Relaxed point defects in ZnSiAl2In4P8 (P2)

Each is one defect in a periodic cell, named by the atoms that it adds and removes. Nearby atoms may have rearranged, and its site needn't be the most stable one. Unless it was free, the lattice is the bulk crystal's, which may come from another functional.

One In vacancy (Al8In15P32Si4Zn4, charge -2, atomic moments summing to 0.5 μB), relaxed in r2SCAN+rVV10:
63
Lattice="-11.3085 0 -0.0153 -5.6542 -11.2055 -0.0077 -5.6586 0 11.2627" pbc="T T T"
Si -8.443 -8.369 0.058
P -9.837 -9.773 1.181
P -15.493 -9.732 1.176
P -7.143 -6.907 1.16
P -12.892 -7.089 1.324
P -12.569 -1.406 1.379
P -6.925 -1.415 1.382
P -4.243 -4.272 1.533
P -9.886 -4.245 1.546
In -5.749 -8.361 2.695
Al -8.441 -5.713 2.711
In -11.3 -8.466 2.794
Al -14.139 -5.659 2.772
Al -11.308 -2.808 2.772
Al -5.693 -2.84 2.765
In -8.504 -0.024 2.772
In -2.828 -0.019 2.81
P -7.091 -4.266 4.031
P -12.72 -4.241 4.03
P -15.379 -7.088 4.237
P -10.078 -1.398 4.192
P -4.421 -1.417 4.189
P -9.704 -7.063 4.254
P -12.788 -9.778 4.401
P -18.422 -9.75 4.386
Zn -16.967 -11.189 5.602
Zn -11.317 -11.188 5.633
Si -14.136 -8.423 5.618
Si -8.49 -8.436 5.623
In -11.313 -5.622 5.624
In -5.662 -5.616 5.618
In -14.139 -2.78 5.618
In -8.496 -2.798 5.617
P -15.492 -9.76 6.825
P -9.864 -9.728 6.865
P -12.914 -7.067 6.994
P -7.266 -7.069 6.988
P -12.55 -1.395 7.026
P -6.906 -1.401 7.036
P -15.549 -4.26 7.184
P -9.902 -4.25 7.202
In -16.966 -8.448 8.449
Al -16.95 -2.798 8.419
In -14.145 -0.032 8.435
Al -8.537 -5.689 8.504
Al -14.063 -5.564 8.497
Al -11.399 -2.877 8.471
In -8.476 -0.015 8.463
In -11.27 -8.332 8.57
P -7.061 -4.241 9.655
P -12.549 -4.401 9.803
P -15.713 -1.416 9.844
P -10.09 -1.415 9.798
P -15.35 -7.061 9.885
P -18.427 -9.791 10.04
P -12.786 -9.748 10.064
P -9.793 -6.9 10.096
In -14.053 -2.89 11.147
Zn -22.611 -11.197 11.236
Si -19.818 -8.391 11.176
In -16.96 -5.608 11.234
In -8.521 -2.809 11.223
Zn -11.302 -0.024 11.252

One interstitial P atom (Al8In16P33Si4Zn4, charge +1), loosely relaxed in r2SCAN+rVV10:
65
Lattice="-11.3085 0 -0.0153 -5.6542 -11.2055 -0.0077 -5.6586 0 11.2627" pbc="T T T"
Zn -11.317 -11.188 -0.003
Si -14.125 -8.413 -0.011
In -11.343 -5.577 -0.001
In -2.955 -2.954 0.004
In -8.42 -2.811 0.001
Si -8.548 -8.325 0.067
P -9.846 -9.765 1.21
P -15.475 -9.713 1.246
P -12.917 -7.05 1.35
P -7.281 -7.018 1.402
P -6.895 -1.386 1.417
P -12.614 -1.379 1.457
P -4.325 -4.303 1.627
P -9.892 -4.234 1.553
In -11.313 -8.442 2.808
In -5.681 -8.412 2.842
Al -14.142 -5.648 2.821
Al -11.246 -2.803 2.817
Al -5.688 -2.785 2.832
In -8.459 -0.022 2.834
In -8.526 -11.185 2.886
Al -8.505 -5.613 2.851
P -12.732 -4.207 4.024
P -7.078 -4.232 4.073
P -10.075 -1.361 4.208
P -4.439 -1.398 4.222
P -15.367 -7.053 4.29
P -9.731 -7.054 4.291
P -18.444 -9.738 4.42
P -12.783 -9.748 4.425
Zn -16.988 -11.178 5.599
Zn -11.319 -11.181 5.602
Si -14.145 -8.427 5.631
Si -8.492 -8.411 5.644
In -11.344 -5.597 5.619
In -14.163 -2.769 5.615
In -8.509 -2.791 5.604
In -5.67 -5.593 5.651
P -9.821 -9.794 6.823
P -15.542 -9.736 6.816
P -12.929 -7.07 6.994
P -7.26 -7.062 6.999
P -12.551 -1.398 6.998
P -6.885 -1.427 6.983
P -15.577 -4.222 7.202
P -9.92 -4.242 7.186
In -8.593 -0.167 8.244
In -11.246 -8.44 8.389
Al -14.174 -5.637 8.439
Al -8.499 -5.635 8.433
Al -11.372 -2.834 8.402
In -14.087 -0.029 8.425
In -16.982 -8.442 8.465
Al -5.687 -2.775 8.467
P -12.726 -4.278 9.673
P -7.092 -4.228 9.689
P -15.623 -1.454 9.807
P -10.167 -1.432 9.836
P -9.707 -7.061 9.912
P -15.413 -7.024 9.919
P -18.44 -9.767 10.059
P -12.841 -9.609 10.073
P -7.73 -0.357 10.796
Zn -16.663 -0.024 11.242
In -11.346 -5.645 11.252

One interstitial P atom (Al8In16P33Si4Zn4, charge +3), loosely relaxed in r2SCAN+rVV10:
65
Lattice="-11.3085 0 -0.0153 -5.6542 -11.2055 -0.0077 -5.6586 0 11.2627" pbc="T T T"
Zn -11.294 -10.989 0.034
Si -14.118 -8.454 0.015
Si -8.458 -8.447 0.018
In -11.293 -5.683 0.012
In -5.616 -5.747 0.033
In -8.694 -2.856 -0.002
Zn -11.293 -0.021 0.014
In -2.615 -2.879 0.057
P -15.503 -9.778 1.189
P -9.778 -9.774 1.272
P -12.885 -7.113 1.369
P -7.239 -7.112 1.392
P -6.879 -1.431 1.438
P -12.507 -1.393 1.451
P -9.921 -4.318 1.627
P -4.21 -4.276 1.571
In -16.957 -8.485 2.849
Al -14.083 -5.685 2.846
Al -8.455 -5.689 2.846
Al -11.299 -2.831 2.841
In -14.226 -11.087 2.917
In -11.281 -8.464 2.851
Al -5.596 -2.888 2.931
In -2.804 -0.067 2.883
P -12.7 -4.256 4.076
P -7.049 -4.29 4.089
P -10.024 -1.439 4.214
P -15.345 -7.087 4.282
P -9.678 -7.106 4.301
P -4.421 -1.408 4.262
P -18.408 -9.815 4.44
P -12.731 -9.776 4.47
In -11.292 -5.654 5.62
In -14.12 -2.807 5.634
In -8.456 -2.809 5.634
Zn -11.266 -0.028 5.615
Si -8.461 -8.478 5.657
Si -14.114 -8.427 5.652
In -16.94 -5.648 5.65
Zn -5.658 -0.028 5.692
P -15.505 -9.765 6.819
P -9.827 -9.808 6.855
P -12.874 -7.079 7.014
P -7.239 -7.101 6.998
P -12.516 -1.411 7.03
P -6.907 -1.441 7.083
P -15.537 -4.252 7.204
P -9.854 -4.302 7.177
Al -11.293 -2.885 8.321
In -14.015 -11.09 8.365
In -16.942 -8.447 8.441
Al -14.14 -5.66 8.435
Al -16.942 -2.828 8.446
In -14.108 -0.057 8.426
In -11.279 -8.488 8.452
Al -8.459 -5.684 8.451
P -18.315 -4.303 9.666
P -12.665 -4.235 9.75
P -15.737 -1.374 9.82
P -15.331 -7.09 9.917
P -9.674 -7.113 9.909
P -10.04 -1.453 9.853
P -18.439 -9.772 10.024
P -12.744 -9.786 10.098
P -11.352 -2.527 11.223

One interstitial P atom (Al8In16P33Si4Zn4, charge -1), relaxed in r2SCAN+rVV10:
65
Lattice="-11.3085 0 -0.0153 -5.6542 -11.2055 -0.0077 -5.6586 0 11.2627" pbc="T T T"
Zn -16.972 -11.182 0.029
Si -14.111 -8.421 0.018
In -11.289 -5.631 -0.01
P -9.821 -9.835 1.185
P -15.533 -9.675 1.204
P -4.732 -3.917 1.171
P -7.349 -7.052 1.264
P -12.778 -7.164 1.37
P -12.542 -1.424 1.422
P -7.069 -1.225 1.411
P -9.913 -4.22 1.531
P -4.637 -5.456 2.64
In -8.415 -11.202 2.839
In -5.504 -8.127 2.768
Al -8.509 -5.61 2.779
Al -11.294 -2.812 2.818
Al -5.867 -2.655 2.778
In -14.246 -11.108 2.868
In -11.244 -8.571 2.859
Al -13.843 -6.006 3.117
P -12.633 -4.274 4.102
P -7.23 -4.12 4.07
P -4.382 -1.44 4.159
P -10.147 -1.34 4.219
P -7.048 -9.629 4.346
P -9.7 -7.075 4.262
P -12.704 -9.884 4.494
P -15.108 -7.331 4.586
In -5.563 -5.543 5.366
Zn -17.024 -11.118 5.594
Si -8.447 -8.412 5.616
In -14.132 -2.812 5.592
In -11.264 -5.655 5.689
In -8.583 -2.701 5.659
Zn -5.572 -0.095 5.654
Si -13.996 -8.647 5.867
P -9.798 -9.774 6.822
P -7.205 -7 6.89
P -15.48 -9.907 6.952
P -12.571 -1.372 6.995
P -12.809 -7.138 7.1
P -15.6 -4.261 7.104
P -6.906 -1.417 7.07
P -9.904 -4.234 7.247
Al -14.21 -5.673 8.346
In -16.998 -8.439 8.362
Al -8.441 -5.642 8.418
Al -16.962 -2.828 8.417
Al -11.347 -2.777 8.415
In -14.132 -0.036 8.443
In -11.211 -8.506 8.523
In -8.47 -0.105 8.546
P -12.902 -4.157 9.53
P -7.045 -4.257 9.705
P -15.41 -7.085 9.842
P -15.779 -1.358 9.815
P -9.663 -7.032 9.936
P -10.121 -1.424 9.876
P -18.443 -9.736 10.011
P -12.785 -9.782 10.08
In -11.537 -5.623 11.005
Zn -17.009 -11.181 11.242
Si -14.203 -8.442 11.225
In -8.455 -2.766 11.241
In -14.188 -2.713 11.244

One interstitial P atom (Al8In16P33Si4Zn4, charge -3), loosely relaxed in r2SCAN+rVV10:
65
Lattice="-11.3085 0 -0.0153 -5.6542 -11.2055 -0.0077 -5.6586 0 11.2627" pbc="T T T"
In -5.553 -5.311 0.047
Si -14.777 -7.764 0.725
P -7.559 -7.165 0.99
P -9.981 -9.934 1.151
P -15.531 -9.829 1.17
P -6.933 -1.397 1.401
P -12.391 -1.3 1.399
P -12.821 -6.946 1.488
P -9.904 -4.285 1.518
P -3.932 -3.819 1.506
P -4.855 -6.574 2.135
In -6.105 -8.678 2.489
Al -8.457 -5.761 2.668
Al -5.591 -2.769 2.748
In -14.121 -11.172 2.827
In -11.316 -8.521 2.801
Al -11.254 -2.806 2.782
In -2.852 -0.092 2.776
Al -14.137 -5.497 2.858
P -6.949 -4.38 3.916
P -12.645 -4.166 4.096
P -9.7 -7.107 4.223
P -9.985 -1.446 4.185
P -4.413 -1.401 4.252
P -7.188 -9.813 4.441
P -15.001 -7.132 4.401
P -12.719 -9.808 4.483
In -16.807 -5.782 5.497
In -8.378 -2.909 5.51
Si -8.523 -8.444 5.643
In -11.301 -5.658 5.617
In -14.105 -2.766 5.632
Zn -11.248 -0.024 5.553
Zn -11.251 -11.202 5.674
Si -13.982 -8.449 5.796
P -15.458 -9.816 6.791
P -9.83 -9.766 6.917
P -7.227 -7.089 6.912
P -6.863 -1.496 6.98
P -12.507 -1.388 7.005
P -12.736 -7.117 7.144
P -15.503 -4.321 7.135
P -9.84 -4.289 7.158
In -8.474 -0.101 8.327
In -17.101 -8.652 8.375
Al -8.41 -5.664 8.425
Al -16.898 -2.874 8.355
Al -11.281 -2.836 8.375
In -19.66 -11.204 8.486
Al -14.109 -5.701 8.461
In -11.211 -8.454 8.655
P -15.521 -7.157 9.716
P -12.751 -4.187 9.671
P -7.021 -4.218 9.655
P -15.712 -1.419 9.73
P -10.076 -1.394 9.747
P -12.875 -9.846 9.998
P -9.688 -6.922 9.968
P -18.556 -9.686 10.106
Zn -11.265 -11.191 11.118
Si -14.409 -8.565 11.123
In -8.31 -2.53 11.124
Zn -11.465 -0.035 11.093
In -16.97 -5.668 11.186
In -14.186 -2.749 11.249

One interstitial P atom (Al8In16P33Si4Zn4, charge +2, atomic moments summing to 0.5 μB), loosely relaxed in r2SCAN+rVV10:
65
Lattice="-11.3085 0 -0.0153 -5.6542 -11.2055 -0.0077 -5.6586 0 11.2627" pbc="T T T"
Zn -11.281 -10.982 0.035
Si -14.122 -8.442 0.019
Si -8.447 -8.45 0.019
In -11.292 -5.693 0.012
In -5.622 -5.673 0.021
Zn -11.296 -0.027 0.018
In -2.66 -2.886 0.068
P -15.516 -9.761 1.187
P -9.762 -9.781 1.281
P -12.878 -7.12 1.381
P -7.235 -7.089 1.377
P -12.5 -1.413 1.451
P -6.923 -1.418 1.526
P -9.927 -4.323 1.627
P -4.194 -4.292 1.59
In -16.965 -8.465 2.839
Al -14.092 -5.684 2.842
Al -8.455 -5.685 2.846
Al -11.294 -2.833 2.85
In -14.229 -11.087 2.892
In -11.277 -8.475 2.857
Al -5.582 -2.882 2.894
In -2.785 -0.088 2.889
P -12.692 -4.27 4.083
P -7.042 -4.282 4.082
P -10.024 -1.433 4.219
P -15.338 -7.096 4.285
P -9.676 -7.107 4.305
P -4.396 -1.431 4.266
P -18.402 -9.807 4.439
P -12.734 -9.795 4.465
Si -14.11 -8.446 5.643
In -11.284 -5.651 5.638
In -16.94 -5.646 5.64
In -14.106 -2.822 5.65
In -8.45 -2.805 5.638
Zn -11.272 -0.032 5.625
Si -8.462 -8.483 5.661
Zn -5.638 -0.042 5.679
P -15.501 -9.771 6.82
P -9.821 -9.813 6.864
P -12.874 -7.104 6.998
P -7.238 -7.101 6.994
P -12.512 -1.419 7.045
P -6.894 -1.439 7.083
P -15.538 -4.268 7.205
P -9.855 -4.288 7.196
In -14.017 -11.09 8.373
In -16.953 -8.461 8.441
Al -14.147 -5.708 8.419
Al -11.297 -2.871 8.377
In -14.109 -0.076 8.443
In -11.265 -8.476 8.461
Al -8.451 -5.678 8.455
Al -16.943 -2.839 8.451
P -18.312 -4.307 9.681
P -12.712 -4.302 9.69
P -9.919 -1.451 9.834
P -15.738 -1.393 9.834
P -15.342 -7.116 9.918
P -9.675 -7.09 9.92
P -18.449 -9.772 10.035
P -12.73 -9.778 10.095
P -11.54 -2.28 11.061
In -14.328 -2.886 11.248

One interstitial P atom (Al8In16P33Si4Zn4, charge -2, atomic moments summing to 0.4 μB), loosely relaxed in r2SCAN+rVV10:
65
Lattice="-11.3085 0 -0.0153 -5.6542 -11.2055 -0.0077 -5.6586 0 11.2627" pbc="T T T"
In -5.645 -5.632 0.058
P -15.392 -9.88 0.895
P -9.882 -9.753 1.164
P -7.423 -7.029 1.223
P -12.793 -7.018 1.25
P -12.565 -1.368 1.359
P -6.894 -1.355 1.42
P -9.889 -4.195 1.515
P -4.244 -4.203 1.57
In -6.145 -8.891 2.393
Al -14.193 -5.743 2.71
In -14.162 -11.095 2.753
In -11.31 -8.419 2.783
Al -8.523 -5.632 2.777
Al -11.304 -2.759 2.753
Al -5.659 -2.774 2.797
In -2.869 -0.02 2.793
P -15.323 -7.869 2.89
P -12.713 -4.228 3.931
P -7.083 -4.234 4.009
P -10.071 -1.328 4.136
P -4.442 -1.382 4.22
P -9.724 -7.05 4.266
P -12.774 -9.707 4.415
P -7.262 -9.78 4.495
P -15.084 -6.725 4.719
In -14.111 -2.792 5.54
Zn -16.981 -11.173 5.559
Zn -11.334 -11.152 5.611
In -11.345 -5.564 5.578
In -8.504 -2.727 5.56
Si -8.562 -8.427 5.673
In -5.759 -5.559 5.688
Si -14.024 -8.363 5.767
P -15.463 -9.771 6.767
P -9.898 -9.759 6.888
P -7.321 -7.058 6.996
P -12.538 -1.405 6.993
P -6.904 -1.39 7.005
P -12.748 -7.049 7.107
P -15.53 -4.207 7.17
P -9.897 -4.209 7.15
In -16.953 -8.463 8.318
Al -14.086 -5.597 8.413
Al -8.506 -5.604 8.441
Al -11.302 -2.79 8.418
Al -5.641 -2.789 8.397
In -14.119 -0.028 8.4
In -8.499 -0.031 8.407
In -11.247 -8.454 8.573
P -7.06 -4.205 9.646
P -15.395 -7.045 9.749
P -12.678 -4.224 9.695
P -15.71 -1.418 9.772
P -10.069 -1.392 9.822
P -18.369 -9.765 9.937
P -12.848 -9.759 10.027
P -9.654 -7.033 9.955
Zn -5.705 -0.037 11.135
Zn -16.98 -11.199 11.215
Si -19.681 -8.439 11.194
Si -14.253 -8.401 11.16
In -16.902 -5.581 11.161
In -8.483 -2.776 11.241
In -14.104 -2.734 11.236

One interstitial Zn atom (Al8In16P32Si4Zn5, charge +2), relaxed in r2SCAN+rVV10:
65
Lattice="-11.3085 0 -0.0153 -5.6542 -11.2055 -0.0077 -5.6586 0 11.2627" pbc="T T T"
Zn -16.898 -11.171 -0.012
Si -14.136 -8.433 -0.012
Si -8.484 -8.345 -0.008
In -11.294 -5.615 -0.005
P -15.485 -9.752 1.211
P -9.803 -9.738 1.206
P -12.892 -7.077 1.336
P -7.247 -7.041 1.36
P -12.593 -1.39 1.403
P -6.89 -1.388 1.41
P -9.9 -4.221 1.544
P -4.278 -4.291 1.597
In -16.954 -8.43 2.8
Al -14.122 -5.661 2.812
Al -8.492 -5.619 2.804
Al -11.299 -2.83 2.822
Al -5.659 -2.794 2.81
In -8.485 -0.035 2.811
In -11.36 -8.452 2.864
In -2.819 -0.016 2.988
P -12.729 -4.233 4.047
P -7.067 -4.23 4.041
P -10.091 -1.386 4.189
P -4.429 -1.42 4.244
P -15.362 -7.055 4.271
P -9.707 -7.074 4.255
P -12.796 -9.797 4.438
P -18.392 -9.738 4.431
Zn -11.304 -11.2 5.627
Si -14.139 -8.421 5.618
Si -8.478 -8.423 5.631
In -11.309 -5.607 5.613
In -5.66 -5.585 5.625
In -14.122 -2.776 5.645
In -8.496 -2.778 5.59
Zn -11.306 -0.005 5.624
P -9.817 -9.791 6.816
P -15.534 -9.727 6.802
P -12.906 -7.066 6.98
P -7.257 -7.054 6.971
P -6.888 -1.419 7.012
P -12.532 -1.383 7.051
P -15.556 -4.232 7.189
P -9.893 -4.238 7.182
In -8.492 -0.01 8.275
In -16.98 -8.426 8.432
In -11.26 -8.442 8.376
Al -8.496 -5.655 8.422
Al -14.125 -5.612 8.428
Al -11.314 -2.825 8.413
Al -5.652 -2.79 8.444
In -14.13 -0.033 8.446
P -7.036 -4.28 9.654
P -12.715 -4.214 9.688
P -15.738 -1.383 9.833
P -10.036 -1.38 9.838
P -9.719 -7.075 9.904
P -15.368 -7.036 9.876
P -18.439 -9.752 10.026
P -12.811 -9.73 10.037
Zn -17.034 -11.177 11.245
In -11.332 -5.617 11.237
In -14.14 -2.751 11.248
In -8.493 -3.013 11.256
Zn -8.473 -0.206 11.255

One interstitial Al atom (Al9In16P32Si4Zn4, charge +3), relaxed in r2SCAN+rVV10:
65
Lattice="-11.3085 0 -0.0153 -5.6542 -11.2055 -0.0077 -5.6586 0 11.2627" pbc="T T T"
Zn -16.85 -11.171 -0.019
Zn -11.413 -11.169 -0.011
Si -14.135 -8.438 -0.013
Si -8.48 -8.326 -0.01
In -11.289 -5.623 -0.005
In -2.832 -3.078 -0.005
Al -2.826 -0.138 -0.001
P -15.482 -9.745 1.22
P -9.781 -9.747 1.203
P -12.89 -7.083 1.334
P -7.252 -7.036 1.363
P -12.648 -1.364 1.363
P -6.887 -1.394 1.416
P -9.912 -4.212 1.537
P -4.286 -4.31 1.605
In -16.954 -8.42 2.8
Al -14.119 -5.669 2.816
Al -8.503 -5.611 2.801
Al -11.306 -2.825 2.82
Al -5.659 -2.804 2.813
In -8.484 -0.037 2.81
In -11.389 -8.439 2.894
In -2.829 -0.019 3.052
P -12.733 -4.226 4.043
P -7.069 -4.237 4.038
P -10.104 -1.377 4.179
P -15.361 -7.056 4.272
P -9.712 -7.074 4.251
P -4.434 -1.442 4.262
P -12.805 -9.808 4.448
P -18.382 -9.729 4.437
Si -14.142 -8.418 5.619
Si -8.48 -8.422 5.63
In -11.306 -5.595 5.614
In -5.657 -5.583 5.624
In -8.506 -2.787 5.57
Zn -11.308 -0.005 5.624
Zn -5.652 0 5.633
In -14.113 -2.785 5.666
P -9.811 -9.804 6.806
P -15.546 -9.718 6.796
P -12.902 -7.067 6.981
P -7.257 -7.052 6.962
P -6.887 -1.437 6.994
P -12.521 -1.376 7.063
P -15.554 -4.239 7.195
P -9.89 -4.227 7.19
In -8.484 -0.01 8.214
In -11.235 -8.431 8.347
In -16.981 -8.412 8.427
Al -8.499 -5.664 8.414
Al -14.114 -5.607 8.43
Al -11.312 -2.82 8.419
Al -5.655 -2.798 8.44
In -14.129 -0.032 8.448
P -7.03 -4.299 9.645
P -12.706 -4.206 9.694
P -15.735 -1.393 9.825
P -9.721 -7.082 9.904
P -15.362 -7.032 9.873
P -9.978 -1.358 9.879
P -18.438 -9.743 10.016
P -12.824 -9.747 10.046
In -11.335 -5.627 11.235
In -14.138 -2.753 11.249

One interstitial Al atom (Al9In16P32Si4Zn4, charge +2, atomic moments summing to 0.5 μB), relaxed in r2SCAN+rVV10:
65
Lattice="-11.3085 0 -0.0153 -5.6542 -11.2055 -0.0077 -5.6586 0 11.2627" pbc="T T T"
Zn -16.853 -11.176 -0.023
Zn -11.404 -11.178 -0.015
Si -14.136 -8.414 -0.01
Si -8.482 -8.376 -0.009
In -11.291 -5.636 -0.005
Al -2.819 -0.158 -0.005
P -9.796 -9.775 1.209
P -15.485 -9.74 1.21
P -12.909 -7.065 1.34
P -7.262 -7.053 1.355
P -12.625 -1.38 1.368
P -6.901 -1.39 1.417
P -9.909 -4.224 1.539
P -4.296 -4.3 1.61
In -16.957 -8.426 2.795
Al -14.13 -5.659 2.819
Al -8.503 -5.625 2.804
Al -11.304 -2.824 2.812
Al -5.666 -2.791 2.814
In -8.484 -0.014 2.815
In -11.359 -8.435 2.871
In -2.827 -0.012 3.031
P -12.73 -4.224 4.046
P -7.071 -4.239 4.034
P -10.1 -1.377 4.177
P -15.368 -7.055 4.271
P -9.711 -7.056 4.276
P -4.434 -1.431 4.26
P -12.803 -9.779 4.443
P -18.387 -9.728 4.436
Zn -11.307 -11.186 5.622
Si -14.144 -8.415 5.62
Si -8.477 -8.413 5.634
In -11.311 -5.599 5.624
In -5.662 -5.585 5.625
In -8.507 -2.787 5.572
Zn -11.308 -0.003 5.622
In -14.116 -2.781 5.66
P -9.813 -9.782 6.807
P -15.547 -9.723 6.798
P -12.913 -7.062 6.975
P -7.252 -7.056 6.972
P -6.884 -1.434 6.986
P -12.524 -1.378 7.06
P -15.553 -4.238 7.195
P -9.891 -4.226 7.191
In -8.479 -0.008 8.224
In -16.979 -8.424 8.437
In -11.251 -8.434 8.372
Al -8.489 -5.656 8.415
Al -14.121 -5.617 8.432
Al -11.309 -2.821 8.422
Al -5.65 -2.789 8.436
In -14.128 -0.016 8.438
P -7.017 -4.295 9.643
P -12.709 -4.215 9.691
P -15.722 -1.39 9.82
P -15.355 -7.05 9.885
P -9.707 -7.064 9.903
P -9.982 -1.374 9.867
P -12.812 -9.771 10.033
P -18.444 -9.741 10.029
In -11.336 -5.634 11.239
In -14.14 -2.76 11.248
In -8.485 -3.079 11.257

One interstitial Si atom (Al8In16P32Si5Zn4, charge +4), relaxed in r2SCAN+rVV10:
65
Lattice="-11.3085 0 -0.0153 -5.6542 -11.2055 -0.0077 -5.6586 0 11.2627" pbc="T T T"
Zn -16.796 -11.159 -0.017
Zn -11.467 -11.168 -0.015
Si -14.134 -8.434 -0.012
Si -8.475 -8.306 -0.01
In -11.284 -5.62 -0.012
In -2.836 -3.116 -0.003
In -8.478 -2.743 -0.012
P -9.722 -9.8 1.163
P -15.473 -9.733 1.232
P -12.878 -7.086 1.327
P -1.398 -1.306 1.33
P -7.252 -7.026 1.366
P -6.885 -1.398 1.428
P -9.915 -4.204 1.527
P -4.289 -4.319 1.616
In -16.955 -8.411 2.801
Al -14.114 -5.677 2.82
Al -8.51 -5.606 2.797
Al -11.299 -2.847 2.831
Al -5.656 -2.809 2.822
In -8.487 -0.037 2.81
In -11.422 -8.438 2.918
In -2.832 -0.016 3.101
P -12.743 -4.224 4.049
P -7.073 -4.239 4.036
P -9.712 -7.09 4.236
P -10.12 -1.369 4.165
P -15.364 -7.05 4.274
P -4.432 -1.459 4.283
P -18.37 -9.721 4.442
P -12.818 -9.823 4.461
Si -14.149 -8.414 5.615
Si -8.474 -8.422 5.629
In -11.307 -5.607 5.609
In -5.658 -5.576 5.625
In -8.517 -2.79 5.553
Zn -11.307 -0.001 5.625
Zn -5.65 0.001 5.636
In -14.1 -2.788 5.692
P -9.798 -9.816 6.795
P -15.558 -9.703 6.79
P -12.907 -7.075 6.99
P -7.26 -7.048 6.958
P -6.886 -1.451 6.981
P -12.504 -1.364 7.08
P -15.552 -4.242 7.203
P -9.886 -4.233 7.179
In -8.487 -0.007 8.162
In -11.212 -8.432 8.319
In -16.981 -8.398 8.426
Al -8.506 -5.674 8.41
Al -14.106 -5.598 8.437
Al -11.314 -2.842 8.404
Al -5.658 -2.803 8.438
In -14.127 -0.028 8.453
P -7.032 -4.307 9.637
P -12.698 -4.196 9.707
P -15.735 -1.396 9.818
P -9.732 -7.089 9.909
P -15.356 -7.025 9.871
P -9.928 -1.304 9.92
P -18.442 -9.729 10.008
P -12.867 -9.792 10.081
In -11.337 -5.626 11.239
Si -8.482 -0.128 11.253

One interstitial Si atom (Al8In16P32Si5Zn4, charge +2), loosely relaxed in r2SCAN+rVV10:
65
Lattice="-11.3085 0 -0.0153 -5.6542 -11.2055 -0.0077 -5.6586 0 11.2627" pbc="T T T"
Si -8.484 -8.417 -0.01
P -15.471 -9.728 1.219
P -9.885 -9.728 1.167
P -12.904 -7.056 1.324
P -7.266 -7.035 1.327
P -12.586 -1.428 1.421
P -6.866 -1.408 1.368
P -9.874 -4.26 1.52
P -4.254 -4.244 1.578
In -13.957 -11.17 2.778
In -8.66 -11.169 2.827
In -11.309 -8.405 2.808
In -5.643 -8.315 2.804
Al -14.127 -5.639 2.784
Al -8.488 -5.644 2.813
Al -11.296 -2.937 2.796
Al -5.654 -2.789 2.805
Si -11.334 -0.097 2.808
P -7.051 -4.243 4.029
P -12.73 -4.253 4.067
P -10.017 -1.417 4.171
P -4.448 -1.406 4.245
P -9.704 -7.058 4.282
P -15.344 -7.029 4.282
P -12.738 -9.731 4.443
P -7.119 -9.728 4.376
Zn -11.307 -11.183 5.645
Si -14.136 -8.417 5.628
In -16.964 -5.593 5.63
In -11.315 -5.626 5.633
In -14.144 -2.772 5.622
Zn -16.979 -11.169 5.666
Si -8.523 -8.418 5.685
In -8.389 -2.873 5.7
P -15.484 -9.763 6.818
P -9.864 -9.766 6.865
P -12.911 -7.067 6.988
P -7.252 -7.058 6.987
P -12.56 -1.391 7.019
P -6.896 -1.373 7.049
P -15.556 -4.222 7.192
P -9.916 -4.245 7.198
In -16.956 -8.446 8.416
Al -14.136 -5.624 8.429
Al -8.485 -5.645 8.441
Al -11.31 -2.778 8.425
Al -5.652 -2.781 8.447
In -14.136 -0.016 8.434
In -8.481 -0.015 8.445
In -11.322 -8.448 8.459
P -12.712 -4.217 9.66
P -7.047 -4.244 9.671
P -15.724 -1.384 9.84
P -10.077 -1.368 9.829
P -15.357 -7.067 9.876
P -9.716 -7.057 9.903
P -18.414 -9.768 10.005
P -12.793 -9.768 10.06
Zn -16.972 -11.181 11.223
Zn -11.291 -11.165 11.207
Si -19.747 -8.417 11.198
In -16.961 -5.628 11.226
In -11.319 -5.591 11.235
In -8.577 -2.879 11.162
In -14.13 -2.77 11.225

One interstitial Si atom (Al8In16P32Si5Zn4, charge +3, atomic moments summing to 0.5 μB), relaxed in r2SCAN+rVV10:
65
Lattice="-11.3085 0 -0.0153 -5.6542 -11.2055 -0.0077 -5.6586 0 11.2627" pbc="T T T"
Zn -11.44 -11.174 -0.007
Si -14.134 -8.424 -0.012
Si -8.482 -8.338 -0.005
In -11.288 -5.632 -0.008
In -2.828 -3.104 -0.004
Si -2.819 -0.136 -0.003
P -9.764 -9.791 1.195
P -15.479 -9.737 1.219
P -12.894 -7.074 1.334
P -1.364 -1.333 1.344
P -7.258 -7.041 1.363
P -6.898 -1.398 1.424
P -9.917 -4.212 1.533
P -4.293 -4.311 1.615
In -16.958 -8.421 2.8
Al -14.122 -5.667 2.822
Al -8.51 -5.614 2.8
Al -11.308 -2.828 2.815
Al -5.661 -2.801 2.819
In -8.484 -0.023 2.814
In -11.372 -8.437 2.878
In -2.835 -0.013 3.07
P -12.736 -4.222 4.047
P -7.074 -4.24 4.034
P -10.114 -1.37 4.168
P -15.366 -7.054 4.273
P -9.713 -7.069 4.259
P -4.433 -1.447 4.273
P -12.799 -9.796 4.442
P -18.382 -9.724 4.443
Zn -11.306 -11.194 5.625
Si -14.14 -8.415 5.612
Si -8.481 -8.416 5.635
In -11.31 -5.601 5.617
In -5.66 -5.581 5.624
In -8.516 -2.788 5.558
Zn -11.308 -0.001 5.624
In -14.108 -2.784 5.677
P -9.813 -9.795 6.809
P -15.547 -9.716 6.79
P -12.912 -7.068 6.981
P -7.255 -7.053 6.965
P -6.886 -1.447 6.978
P -12.513 -1.37 7.072
P -15.552 -4.241 7.198
P -9.889 -4.227 7.187
In -8.478 -0.011 8.19
In -16.977 -8.414 8.428
In -11.245 -8.434 8.359
Al -8.498 -5.666 8.411
Al -14.113 -5.608 8.434
Al -11.309 -2.827 8.419
Al -5.655 -2.798 8.435
In -14.127 -0.019 8.444
P -7.023 -4.305 9.639
P -12.703 -4.207 9.699
P -15.724 -1.397 9.814
P -9.719 -7.076 9.906
P -15.355 -7.041 9.877
P -9.936 -1.335 9.909
P -18.441 -9.736 10.02
P -12.84 -9.788 10.056
Zn -22.474 -11.168 11.233
In -11.336 -5.631 11.24
In -14.139 -2.757 11.25
